Relaxed structures: Fm-3m ScSb(100) on Fm-3m PaAs(100)

1 cell of ScSb(100) on 1 of PaAs(100), with [01-1] along [011]; the film is strained by −1.8% and −1.8% in the plane and +0.8% along its normal. The learned potential PET-MAD placed the film on the substrate, for up to three pairs of terminations. DFT then relaxed up to 6 Å on each side of the interface, with the rest of the substrate held and the rest of the film rigid, and the same atoms of each slab alone.

The interface (4 As, 4 Pa, 4 Sb and 4 Sc atoms), relaxed in r2SCAN+rVV10:
16
Lattice="4.0782 0 0 0 4.0782 0 0 0 34.56" pbc="T T F"
As 0.005 4.049 6.919
Pa 2.049 2.017 7.289
Pa 0.011 0 9.92
As 2.045 2.04 10.028
As 0.008 0.008 12.778
Pa 2.046 2.047 12.879
Pa 0.005 0.015 15.631
As 2.045 2.055 15.837
Sc 2.045 2.053 18.62
Sb 0.006 0.014 18.685
Sc 0.007 0.014 21.597
Sb 2.046 2.053 21.593
Sb 0.008 0.013 24.499
Sc 2.049 2.052 24.598
Sc 0.005 0.019 27.341
Sb 2.046 2.055 27.675

The strained slab of Fm-3m ScSb(100) alone (4 Sb and 4 Sc atoms), relaxed in r2SCAN+rVV10:
8
Lattice="4.0782 0 0 0 4.0782 0 0 0 22.4" pbc="T T F"
Sb 0.012 0.024 6.628
Sc 2.051 2.062 6.917
Sc 0.012 0.02 9.649
Sb 2.052 2.059 9.785
Sb 0.013 0.015 12.63
Sc 2.053 2.054 12.729
Sc 0.01 0.021 15.472
Sb 2.051 2.057 15.806
